Relaxed point defects in Ba4ZrO6 (R-3c)

Each is one defect in a periodic cell, named by the atoms that it adds and removes. Nearby atoms may have rearranged, and its site needn't be the most stable one. Unless it was free, the lattice is the bulk crystal's, which may come from another functional.

Zr in place of one O atom (Ba24O35Zr7, charge +5, atomic moments summing to 0.3 μB), loosely relaxed in r2SCAN:
66
Lattice="5.2062 9.0174 0 10.4124 0 0 0 0 -12.9262" pbc="T T T"
O 9.499 4.767 -12.075
O 9.755 7.777 -12.104
Ba 11.833 3.075 -12.002
Ba 5.044 2.962 -11.868
O 12.189 5.774 -11.922
Ba 12.364 8.889 -11.908
O 9.383 1.516 -11.776
Ba 7.031 6.37 -11.818
O 1.73 0.388 -11.652
O 4.59 7.618 -11.513
Zr 10.384 6.319 -10.967
Ba 8.277 3.451 -10.2
O 6.202 1.678 -9.856
O 5.875 4.647 -9.918
Ba 3.49 5.97 -9.808
Ba 3.74 0.135 -9.712
Ba 10.406 0.416 -9.669
O 3.411 2.93 -9.718
O 11.579 7.509 -9.704
O 8.872 6.362 -9.544
Zr 5.151 3.11 -8.666
O 10.299 3.827 -8.587
O 14.544 7.753 -7.808
Ba 6.78 6.096 -7.713
Ba 10.848 6.256 -7.724
O 1.649 0.021 -7.598
Ba 7.124 0.428 -7.604
O 7.318 3.309 -7.55
O 4.694 1.496 -7.326
Ba 2.086 2.652 -7.336
O 4.334 4.446 -7.298
Zr 9.251 3.64 -6.945
O 9.641 1.679 -6.76
Zr 5.152 8.726 -6.413
O 8.718 5.393 -5.908
O 10.994 4.111 -5.619
O 11.084 7.415 -5.56
Ba 5.554 3.07 -5.391
O 6.049 7.241 -5.355
Ba 8.724 8.764 -5.397
Ba 13.82 6.107 -5.292
O 14.034 8.778 -4.935
Zr 10.351 5.827 -4.411
Ba 9.361 2.27 -4.107
O 4.275 1.603 -3.494
O 4.601 4.561 -3.375
O 7.022 2.716 -3.275
O 12.08 5.956 -3.265
O 9.301 7.257 -3.28
Ba 7.169 5.553 -3.18
Ba 11.911 8.841 -3.211
Ba 2.064 3.24 -3.122
Ba 5.495 8.479 -3.132
O 9.627 4.477 -2.924
Zr 5.252 2.908 -2.145
O 11.047 1.542 -1.429
O 13.967 8.662 -1.269
Ba 10.521 6.102 -1.193
Ba 3.335 0.252 -1.106
O 3.448 3.118 -0.954
Ba 3.853 5.952 -0.997
O 6.331 7.557 -1.018
O 5.886 1.363 -0.887
Ba 8.484 2.854 -0.91
O 6.2 4.351 -0.827
Zr 10.427 0.055 -0.006

Zr in place of one O atom (Ba24O35Zr7, charge -1, atomic moments summing to 0.5 μB), loosely relaxed in r2SCAN:
66
Lattice="5.2062 9.0174 0 10.4124 0 0 0 0 -12.9262" pbc="T T T"
O 9.431 4.657 -12.168
O 9.74 7.582 -11.971
O 9.392 1.377 -11.856
Ba 4.849 3.01 -11.901
Ba 7.021 6.303 -11.898
O 12.144 5.649 -11.8
Ba 12.251 8.766 -11.836
O 1.755 0.221 -11.74
Ba 11.694 2.987 -11.75
O 4.513 7.437 -11.692
Ba 7.968 3.184 -10.666
Zr 10.302 6.012 -10.712
O 5.93 1.514 -9.997
O 5.764 4.556 -9.918
Ba 10.437 0.082 -9.696
O 3.34 2.889 -9.667
Ba 8.878 9.008 -9.683
Ba 13.764 5.814 -9.629
O 8.577 6.303 -9.596
O 11.417 7.318 -9.54
O 10.566 4.142 -9.409
Zr 5.14 2.967 -8.66
Zr 9.219 3.102 -8.183
O 14.676 7.684 -7.734
O 6.972 8.882 -7.666
Ba 7.074 0.098 -7.609
O 7.229 3.044 -7.618
Ba 6.741 5.977 -7.59
Ba 10.403 6.013 -7.427
O 4.622 1.429 -7.303
O 4.47 4.405 -7.283
Ba 2.017 2.809 -7.24
Zr 5.287 8.929 -6.416
Ba 5.537 2.985 -5.404
O 8.729 5.815 -5.364
Ba 13.776 6.217 -5.399
O 11.111 7.654 -5.433
O 8.74 0.185 -5.263
O 11.537 4.648 -5.338
Ba 8.606 8.788 -5.328
O 5.982 7.392 -5.242
O 1.094 1.352 -5.127
Ba 9.243 2.953 -4.999
Zr 10.483 6.062 -4.225
O 4.275 1.637 -3.487
O 4.632 4.583 -3.455
O 7.022 2.818 -3.291
Ba 6.707 0.002 -3.205
Ba 1.952 3.227 -3.194
Ba 7.157 5.773 -3.174
Ba 5.206 8.92 -3.222
O 12.264 6.293 -3.019
O 9.805 4.498 -2.884
O 9.433 7.465 -2.945
Zr 5.238 3.009 -2.162
O 11.129 1.531 -1.31
O 6.257 7.555 -1.255
O 13.879 8.758 -1.259
Ba 8.588 2.763 -1.165
Ba 3.329 0.239 -1.113
Ba 3.798 6.005 -1.105
O 3.422 3.228 -1.045
Ba 10.6 6.088 -1.015
O 5.812 1.397 -0.878
O 6.173 4.392 -0.849
Zr 5.204 8.999 -0.03

Zr in place of one O atom (Ba24O35Zr7, charge -3, atomic moments summing to 0.2 μB), loosely relaxed in r2SCAN:
66
Lattice="5.2062 9.0174 0 10.4124 0 0 0 0 -12.9262" pbc="T T T"
O 9.406 4.657 -12.161
O 9.728 7.581 -11.991
O 9.35 1.352 -11.863
Ba 4.831 3.032 -11.919
Ba 7.029 6.304 -11.896
O 12.145 5.643 -11.781
Ba 12.234 8.77 -11.842
O 1.736 0.205 -11.738
O 4.492 7.411 -11.706
Ba 11.652 2.957 -11.617
Ba 7.965 3.156 -10.662
Zr 10.299 6.019 -10.692
O 5.895 1.528 -10.025
O 5.775 4.575 -9.931
Ba 3.631 0.017 -9.688
Ba 10.39 0.043 -9.677
O 3.352 2.938 -9.675
Ba 13.75 5.817 -9.607
O 8.557 6.359 -9.595
O 11.413 7.354 -9.554
O 10.563 4.265 -9.414
Zr 5.151 2.984 -8.669
Zr 9.26 3.049 -8.216
O 7.258 3.042 -7.656
O 14.636 7.645 -7.705
O 6.96 8.837 -7.658
Ba 7.053 0.095 -7.616
Ba 6.747 6 -7.581
Ba 10.387 6.046 -7.425
O 4.617 1.461 -7.321
O 4.511 4.423 -7.293
Ba 2.012 2.79 -7.25
Zr 5.25 8.938 -6.416
Ba 5.555 2.983 -5.421
Ba 13.786 6.192 -5.418
O 11.146 7.636 -5.399
O 8.717 0.203 -5.275
O 11.537 4.629 -5.328
O 8.738 5.822 -5.324
O 5.953 7.363 -5.264
Ba 8.568 8.753 -5.267
O 1.061 1.369 -5.178
Ba 9.236 2.968 -5.013
Zr 10.515 6.049 -4.205
O 4.338 1.649 -3.515
O 4.66 4.591 -3.473
O 7.049 2.833 -3.308
Ba 1.953 3.168 -3.206
Ba 7.169 5.819 -3.156
Ba 5.22 8.928 -3.23
Ba 11.941 9.012 -3.199
O 12.306 6.261 -3.01
O 9.834 4.476 -2.869
O 9.528 7.443 -2.901
Zr 5.264 3.011 -2.184
O 11.094 1.548 -1.276
Ba 3.306 0.252 -1.161
Ba 8.594 2.765 -1.164
O 6.231 7.534 -1.225
O 13.866 8.73 -1.249
O 3.444 3.224 -1.087
Ba 3.806 5.996 -1.105
Ba 10.634 6.06 -0.989
O 5.846 1.424 -0.895
O 6.183 4.406 -0.869
Zr 15.601 8.99 -0.032

Zr in place of one Ba atom (Ba23O36Zr7, charge +2), relaxed in r2SCAN:
66
Lattice="5.2062 9.0174 0 10.4124 0 0 0 0 -12.9262" pbc="T T T"
Zr 0 0 -12.806
O 9.395 4.578 -12.029
O 12.162 5.848 -12.028
O 9.68 7.608 -12.03
Ba 5.204 3.01 -11.868
Ba 11.872 3.031 -11.754
Ba 7.103 6.237 -11.755
Ba 12.26 8.767 -11.756
O 1.541 0.167 -11.207
O 9.498 1.249 -11.205
O 4.582 7.601 -11.206
Zr 10.413 6.012 -10.766
O 6.215 1.618 -9.881
O 3.496 2.827 -9.879
O 5.906 4.575 -9.88
Ba 3.743 0.004 -9.705
Ba 8.542 3.24 -9.704
Ba 13.745 5.778 -9.704
Zr 5.207 9.015 -9.704
O 11.109 4.443 -9.527
O 8.705 6.192 -9.528
O 11.423 7.402 -9.528
Zr 5.206 3.006 -8.643
O 9.787 1.416 -8.199
O 14.705 7.766 -8.196
O 6.746 8.852 -8.199
Ba 7.059 0.253 -7.656
Ba 1.895 2.783 -7.651
Ba 6.667 5.984 -7.653
Ba 10.409 6.016 -7.54
O 4.473 1.41 -7.38
O 6.957 3.17 -7.379
O 4.192 4.439 -7.379
Zr 0.002 0.001 -6.601
O 11.46 4.629 -5.532
O 8.688 5.796 -5.527
O 11.087 7.612 -5.527
O 8.735 0.174 -5.413
O 0.993 1.37 -5.413
Ba 5.207 3.003 -5.417
Ba 8.948 3.037 -5.394
Ba 13.725 6.231 -5.393
O 5.896 7.477 -5.413
Ba 8.566 8.768 -5.396
Zr 10.412 6.011 -4.307
O 4.145 1.59 -3.418
O 6.961 2.792 -3.418
O 4.514 4.631 -3.42
Ba 10.408 0.005 -3.24
Ba 1.903 3.293 -3.242
Ba 7.103 5.729 -3.24
Ba 11.818 9.015 -3.24
O 9.722 4.385 -3.062
O 12.169 6.226 -3.062
O 9.35 7.422 -3.06
Zr 5.207 3.005 -2.173
Ba 3.362 0.248 -1.086
O 11.102 1.54 -1.066
Ba 8.515 2.788 -1.087
Ba 3.744 5.984 -1.087
Ba 10.414 6.008 -1.064
O 6.197 7.651 -1.066
O 13.937 8.842 -1.064
O 5.881 1.408 -0.95
O 3.484 3.221 -0.954
O 6.255 4.391 -0.954
